Relaxed structures from a DFT study of a single Ir adatom at an A step (with a square microfacet), with Mg in every second site of its edge, of Ir(111)

They can include metastable forms and reference structures, such as a clean host or a free molecule. Learned potentials proposed many of the starting structures, and made any amorphous part.

A clean slab (Ir78Mg2), relaxed in r2SCAN+rVV10 with the first 40 atoms held:
80
Lattice="10.8442 0 0 0 11.1779 0 0 0 24.3" pbc="T T F"
Ir 0 1.315 2
Ir 2.711 1.315 2
Ir 5.422 1.315 2
Ir 8.133 1.315 2
Ir 1.356 10.192 2.465
Ir 4.067 10.192 2.465
Ir 6.778 10.192 2.465
Ir 9.489 10.192 2.465
Ir 0 7.89 2.93
Ir 2.711 7.89 2.93
Ir 5.422 7.89 2.93
Ir 8.133 7.89 2.93
Ir 1.356 5.589 3.395
Ir 4.067 5.589 3.395
Ir 6.778 5.589 3.395
Ir 9.489 5.589 3.395
Ir 0 3.288 3.86
Ir 2.711 3.288 3.86
Ir 5.422 3.288 3.86
Ir 8.133 3.288 3.86
Ir 1.356 0.986 4.325
Ir 4.067 0.986 4.325
Ir 6.778 0.986 4.325
Ir 9.489 0.986 4.325
Ir 0 9.863 4.79
Ir 2.711 9.863 4.79
Ir 5.422 9.863 4.79
Ir 8.133 9.863 4.79
Ir 1.356 7.562 5.255
Ir 4.067 7.562 5.255
Ir 6.778 7.562 5.255
Ir 9.489 7.562 5.255
Ir 0 5.26 5.719
Ir 2.711 5.26 5.719
Ir 5.422 5.26 5.719
Ir 8.133 5.26 5.719
Ir 1.356 2.959 6.184
Ir 4.067 2.959 6.184
Ir 6.778 2.959 6.184
Ir 9.489 2.959 6.184
Ir 0.002 0.669 6.642
Ir 2.709 0.669 6.642
Ir 5.425 0.669 6.642
Ir 8.131 0.669 6.642
Ir 4.067 9.544 7.066
Ir 9.489 9.544 7.066
Ir 1.356 9.553 7.068
Ir 6.778 9.553 7.068
Ir 2.713 7.26 7.552
Ir 5.421 7.26 7.552
Ir 8.135 7.26 7.552
Ir 10.843 7.26 7.552
Ir 1.356 4.943 7.986
Ir 4.067 4.944 8.004
Ir 6.778 4.943 7.986
Ir 9.489 4.944 8.004
Ir 2.722 2.623 8.479
Ir 5.412 2.623 8.479
Ir 8.144 2.623 8.479
Ir 10.834 2.623 8.479
Ir 4.067 0.306 8.956
Ir 9.489 0.306 8.956
Ir 1.356 0.331 9.054
Ir 6.778 0.331 9.054
Ir 0.011 9.222 9.357
Ir 2.7 9.222 9.357
Ir 5.433 9.222 9.357
Ir 8.122 9.222 9.357
Ir 1.356 6.92 9.827
Ir 4.067 6.916 9.835
Ir 6.778 6.92 9.827
Ir 9.489 6.916 9.835
Ir 0.013 4.675 10.265
Ir 2.698 4.675 10.265
Ir 5.435 4.675 10.265
Ir 8.12 4.675 10.265
Ir 1.356 2.437 10.677
Ir 6.778 2.437 10.677
Mg 4.067 2.302 10.978
Mg 9.489 2.302 10.978

A clean slab (Ir78Mg2), relaxed in PBEsol with the first 40 atoms held:
80
Lattice="10.834 0 0 0 11.1674 0 0 0 24.2772" pbc="T T F"
Ir 0 1.314 1.998
Ir 2.708 1.314 1.998
Ir 5.417 1.314 1.998
Ir 8.125 1.314 1.998
Ir 1.354 10.182 2.463
Ir 4.063 10.182 2.463
Ir 6.771 10.182 2.463
Ir 9.48 10.182 2.463
Ir 0 7.883 2.927
Ir 2.708 7.883 2.927
Ir 5.417 7.883 2.927
Ir 8.125 7.883 2.927
Ir 1.354 5.584 3.392
Ir 4.063 5.584 3.392
Ir 6.771 5.584 3.392
Ir 9.48 5.584 3.392
Ir 0 3.284 3.856
Ir 2.708 3.284 3.856
Ir 5.417 3.284 3.856
Ir 8.125 3.284 3.856
Ir 1.354 0.985 4.321
Ir 4.063 0.985 4.321
Ir 6.771 0.985 4.321
Ir 9.48 0.985 4.321
Ir 0 9.854 4.785
Ir 2.708 9.854 4.785
Ir 5.417 9.854 4.785
Ir 8.125 9.854 4.785
Ir 1.354 7.554 5.25
Ir 4.063 7.554 5.25
Ir 6.771 7.554 5.25
Ir 9.48 7.554 5.25
Ir 0 5.255 5.714
Ir 2.708 5.255 5.714
Ir 5.417 5.255 5.714
Ir 8.125 5.255 5.714
Ir 1.354 2.956 6.179
Ir 4.063 2.956 6.179
Ir 6.771 2.956 6.179
Ir 9.48 2.956 6.179
Ir 0.003 0.667 6.634
Ir 2.705 0.667 6.634
Ir 5.42 0.667 6.634
Ir 8.122 0.667 6.634
Ir 1.354 9.543 7.063
Ir 4.063 9.534 7.063
Ir 6.771 9.543 7.063
Ir 9.48 9.534 7.063
Ir -0.001 7.25 7.543
Ir 2.71 7.25 7.543
Ir 5.416 7.25 7.543
Ir 8.127 7.25 7.543
Ir 1.354 4.937 7.979
Ir 4.063 4.937 7.997
Ir 6.771 4.937 7.979
Ir 9.48 4.937 7.997
Ir 2.72 2.619 8.47
Ir 5.406 2.619 8.47
Ir 8.137 2.619 8.47
Ir 10.823 2.619 8.47
Ir 4.063 0.303 8.942
Ir 9.48 0.303 8.942
Ir 1.354 0.332 9.035
Ir 6.771 0.332 9.035
Ir 0.01 9.21 9.347
Ir 2.698 9.21 9.347
Ir 5.427 9.21 9.347
Ir 8.115 9.21 9.347
Ir 1.354 6.915 9.815
Ir 4.063 6.911 9.822
Ir 6.771 6.915 9.815
Ir 9.48 6.911 9.822
Ir 0.013 4.674 10.254
Ir 2.696 4.674 10.254
Ir 5.43 4.674 10.254
Ir 8.113 4.674 10.254
Ir 1.354 2.444 10.664
Ir 6.771 2.444 10.664
Mg 4.063 2.299 10.979
Mg 9.48 2.299 10.979

A clean slab (Ir78Mg2), relaxed in RPBE with the first 40 atoms held:
80
Lattice="10.9924 0 0 0 11.3307 0 0 0 24.6322" pbc="T T F"
Ir 0 1.333 2.027
Ir 2.748 1.333 2.027
Ir 5.496 1.333 2.027
Ir 8.244 1.333 2.027
Ir 1.374 10.331 2.499
Ir 4.122 10.331 2.499
Ir 6.87 10.331 2.499
Ir 9.618 10.331 2.499
Ir 0 7.998 2.97
Ir 2.748 7.998 2.97
Ir 5.496 7.998 2.97
Ir 8.244 7.998 2.97
Ir 1.374 5.665 3.441
Ir 4.122 5.665 3.441
Ir 6.87 5.665 3.441
Ir 9.618 5.665 3.441
Ir 0 3.333 3.913
Ir 2.748 3.333 3.913
Ir 5.496 3.333 3.913
Ir 8.244 3.333 3.913
Ir 1.374 1 4.384
Ir 4.122 1 4.384
Ir 6.87 1 4.384
Ir 9.618 1 4.384
Ir 0 9.998 4.855
Ir 2.748 9.998 4.855
Ir 5.496 9.998 4.855
Ir 8.244 9.998 4.855
Ir 1.374 7.665 5.326
Ir 4.122 7.665 5.326
Ir 6.87 7.665 5.326
Ir 9.618 7.665 5.326
Ir 0 5.332 5.798
Ir 2.748 5.332 5.798
Ir 5.496 5.332 5.798
Ir 8.244 5.332 5.798
Ir 1.374 2.999 6.269
Ir 4.122 2.999 6.269
Ir 6.87 2.999 6.269
Ir 9.618 2.999 6.269
Ir 0.003 0.677 6.727
Ir 2.745 0.677 6.727
Ir 5.499 0.677 6.727
Ir 8.242 0.677 6.727
Ir 1.374 9.683 7.161
Ir 4.122 9.674 7.16
Ir 6.87 9.683 7.161
Ir 9.618 9.674 7.16
Ir 2.75 7.357 7.65
Ir 5.495 7.357 7.65
Ir 8.246 7.357 7.65
Ir 10.991 7.357 7.65
Ir 1.374 5.01 8.091
Ir 4.122 5.008 8.111
Ir 6.87 5.01 8.091
Ir 9.618 5.008 8.111
Ir 2.757 2.654 8.592
Ir 5.487 2.654 8.592
Ir 8.254 2.654 8.592
Ir 10.983 2.654 8.592
Ir 4.122 0.305 9.071
Ir 9.618 0.305 9.071
Ir 1.374 0.336 9.175
Ir 6.87 0.336 9.175
Ir 0.011 9.348 9.48
Ir 2.737 9.348 9.48
Ir 5.508 9.348 9.48
Ir 8.233 9.348 9.48
Ir 1.374 7.019 9.957
Ir 4.122 7.011 9.965
Ir 6.87 7.019 9.957
Ir 9.618 7.011 9.965
Ir 0.016 4.748 10.403
Ir 2.732 4.748 10.403
Ir 5.512 4.748 10.403
Ir 8.228 4.748 10.403
Ir 1.374 2.482 10.827
Ir 6.87 2.482 10.827
Mg 4.122 2.345 11.121
Mg 9.618 2.345 11.121
